Relaxed structures: I4/mmm OsAl2(001) on Fm-3m LiF(100)

4 cells of OsAl2(001) on 5 of LiF(100), with [100] along [01-3]; the film is strained by −0.4% and −0.4% in the plane and +0.6% along its normal. The learned potential PET-MAD placed the film on the substrate, for up to three pairs of terminations. DFT then relaxed up to 6 Å on each side of the interface, with the rest of the substrate held and the rest of the film rigid, and the same atoms of each slab alone.

The interface (48 Al, 45 F, 45 Li and 24 Os atoms), relaxed in r2SCAN+rVV10:
162
Lattice="2.8046 5.6093 0 -5.6093 2.8046 0 0 0 56" pbc="T T F"
F -1.398 1.402 6.936
F -4.202 4.207 6.936
F -1.398 4.207 6.936
F 1.407 4.207 6.936
F -1.398 7.011 6.936
Li -2.803 2.803 7.019
Li 0.001 2.803 7.019
Li -2.803 5.607 7.019
Li 0.001 5.607 7.019
Li -2.803 8.412 7.019
Li -1.398 1.404 8.952
F -5.607 2.804 8.963
F -2.802 2.804 8.963
F 0.003 2.804 8.963
Li -4.203 4.209 8.952
Li -1.398 4.209 8.952
Li 1.407 4.209 8.952
F -2.802 5.609 8.963
F 0.003 5.609 8.963
Li -1.398 7.013 8.952
Li 0 0 10.952
F -1.402 1.402 10.952
Li -2.805 2.805 10.952
Li 0 2.805 10.952
F -4.207 4.207 10.952
F -1.402 4.207 10.952
F 1.402 4.207 10.952
Li -2.805 5.609 10.952
Li 0 5.609 10.952
F -1.402 7.012 10.952
F 0 0 12.935
Li -1.402 1.402 12.935
F -2.805 2.805 12.935
F 0 2.805 12.935
Li -4.207 4.207 12.935
Li -1.402 4.207 12.935
Li 1.402 4.207 12.935
F -2.805 5.609 12.935
F 0 5.609 12.935
Li -1.402 7.012 12.935
Li 0 0 14.918
F -1.402 1.402 14.918
Li -2.805 2.805 14.918
Li 0 2.805 14.918
F -4.207 4.207 14.918
F -1.402 4.207 14.918
F 1.402 4.207 14.918
Li -2.805 5.609 14.918
Li 0 5.609 14.918
F -1.402 7.012 14.918
F 0 0 16.901
Li -1.402 1.402 16.901
F -2.805 2.805 16.901
F 0 2.805 16.901
Li -4.207 4.207 16.901
Li -1.402 4.207 16.901
Li 1.402 4.207 16.901
F -2.805 5.609 16.901
F 0 5.609 16.901
Li -1.402 7.012 16.901
F -1.403 1.398 18.894
Li -5.604 2.803 18.892
Li -2.803 2.805 18.896
Li -0.004 2.806 18.891
F -4.205 4.21 18.894
F -1.406 4.207 18.891
F 1.403 4.207 18.893
Li -2.801 5.613 18.898
Li -0.002 5.605 18.899
F -1.398 7.012 18.892
Li -1.407 1.387 20.875
F -2.804 2.804 20.88
F -0.009 2.811 20.867
Li -4.199 4.22 20.875
Li -1.41 4.218 20.892
Li 1.403 4.207 20.88
F -2.793 5.619 20.885
F -0.01 5.6 20.885
Li -1.391 7.002 20.891
F -2.794 8.405 20.869
F -1.397 1.387 22.834
Li -5.574 2.817 22.795
Li -2.801 2.806 22.815
Li -0.033 2.79 22.792
F -4.208 4.22 22.831
F -1.432 4.206 22.923
F 1.402 4.206 22.851
Li -2.818 5.647 22.868
Li 0.015 5.573 22.877
F -1.37 7.014 22.931
Al 0.701 2.83 25.893
Al -2.104 4.234 25.878
Al 2.089 5.645 25.892
Al -0.717 7.045 25.877
Os -1.408 2.147 27.234
Os -4.217 3.523 27.235
Os -0.006 4.952 27.222
Os -2.814 6.327 27.224
Al 0.693 2.837 28.544
Al -2.111 4.239 28.544
Al 2.096 5.638 28.544
Al -0.708 7.04 28.544
Al -1.41 2.135 30.015
Al -4.215 3.534 30.014
Al -0.008 4.94 30.015
Al -2.811 6.339 30.015
Os 0.694 2.835 31.352
Os -2.111 4.237 31.352
Os 2.096 5.64 31.352
Os -0.709 7.042 31.352
Al -1.41 2.134 32.693
Al -4.215 3.536 32.693
Al -0.008 4.938 32.693
Al -2.813 6.34 32.693
Al 0.693 2.835 34.177
Al -2.111 4.237 34.177
Al 2.095 5.639 34.177
Al -0.709 7.042 34.177
Os -1.41 2.134 35.519
Os -4.215 3.536 35.519
Os -0.007 4.938 35.519
Os -2.812 6.341 35.519
Al 0.693 2.835 36.861
Al -2.111 4.237 36.861
Al 2.096 5.639 36.861
Al -0.709 7.042 36.861
Al -1.41 2.134 38.344
Al -4.215 3.536 38.344
Al -0.008 4.938 38.344
Al -2.813 6.341 38.344
Os 0.694 2.835 39.687
Os -2.111 4.237 39.687
Os 2.096 5.64 39.687
Os -0.709 7.042 39.687
Al -1.41 2.134 41.028
Al -4.215 3.536 41.028
Al -0.008 4.938 41.028
Al -2.813 6.34 41.028
Al 0.693 2.835 42.512
Al -2.111 4.237 42.512
Al 2.095 5.639 42.512
Al -0.709 7.042 42.512
Os -1.41 2.134 43.854
Os -4.215 3.536 43.854
Os -0.007 4.938 43.854
Os -2.812 6.341 43.854
Al 0.695 2.835 45.16
Al -2.11 4.238 45.16
Al 2.097 5.64 45.16
Al -0.708 7.042 45.16
Al -1.407 2.134 46.65
Al -4.212 3.537 46.65
Al -0.005 4.939 46.65
Al -2.809 6.341 46.65
Os 0.698 2.835 47.973
Os -2.107 4.237 47.973
Os 2.1 5.639 47.973
Os -0.704 7.042 47.973
Al -1.405 2.136 49.295
Al -4.209 3.538 49.295
Al -0.002 4.94 49.295
Al -2.807 6.343 49.295

The strained slab of I4/mmm OsAl2(001) alone (48 Al and 24 Os atoms), relaxed in r2SCAN+rVV10:
72
Lattice="2.8046 5.6093 0 -5.6093 2.8046 0 0 0 38.4" pbc="T T F"
Al 0.704 2.866 7.477
Al -2.101 4.269 7.476
Al 2.107 5.671 7.476
Al -0.698 7.074 7.477
Os -1.399 2.166 8.826
Os -4.204 3.568 8.826
Os 0.003 4.97 8.826
Os -2.802 6.372 8.826
Al 0.704 2.866 10.139
Al -2.101 4.269 10.139
Al 2.106 5.671 10.139
Al -0.698 7.074 10.139
Al -1.399 2.165 11.612
Al -4.204 3.568 11.612
Al 0.003 4.97 11.612
Al -2.801 6.372 11.612
Os 0.704 2.866 12.949
Os -2.1 4.269 12.949
Os 2.107 5.671 12.949
Os -0.698 7.073 12.949
Al -1.399 2.165 14.291
Al -4.204 3.567 14.291
Al 0.003 4.97 14.291
Al -2.802 6.372 14.291
Al 0.704 2.866 15.774
Al -2.101 4.269 15.774
Al 2.106 5.671 15.774
Al -0.698 7.073 15.774
Os -1.399 2.165 17.117
Os -4.204 3.568 17.117
Os 0.003 4.97 17.117
Os -2.801 6.372 17.117
Al 0.704 2.866 18.458
Al -2.101 4.268 18.458
Al 2.107 5.671 18.458
Al -0.698 7.073 18.458
Al -1.399 2.165 19.942
Al -4.204 3.567 19.942
Al 0.003 4.97 19.942
Al -2.802 6.372 19.942
Os 0.704 2.866 21.284
Os -2.1 4.269 21.284
Os 2.107 5.671 21.284
Os -0.698 7.073 21.284
Al -1.399 2.165 22.626
Al -4.204 3.567 22.626
Al 0.003 4.97 22.626
Al -2.802 6.372 22.626
Al 0.704 2.866 24.109
Al -2.101 4.269 24.109
Al 2.106 5.671 24.109
Al -0.698 7.073 24.109
Os -1.399 2.165 25.451
Os -4.204 3.568 25.451
Os 0.003 4.97 25.451
Os -2.801 6.372 25.451
Al 0.706 2.867 26.758
Al -2.099 4.269 26.758
Al 2.108 5.671 26.758
Al -0.697 7.074 26.758
Al -1.396 2.166 28.247
Al -4.201 3.568 28.247
Al 0.006 4.97 28.247
Al -2.798 6.373 28.247
Os 0.709 2.866 29.57
Os -2.096 4.269 29.57
Os 2.111 5.671 29.57
Os -0.694 7.073 29.57
Al -1.394 2.167 30.892
Al -4.198 3.569 30.892
Al 0.009 4.972 30.892
Al -2.796 6.374 30.892
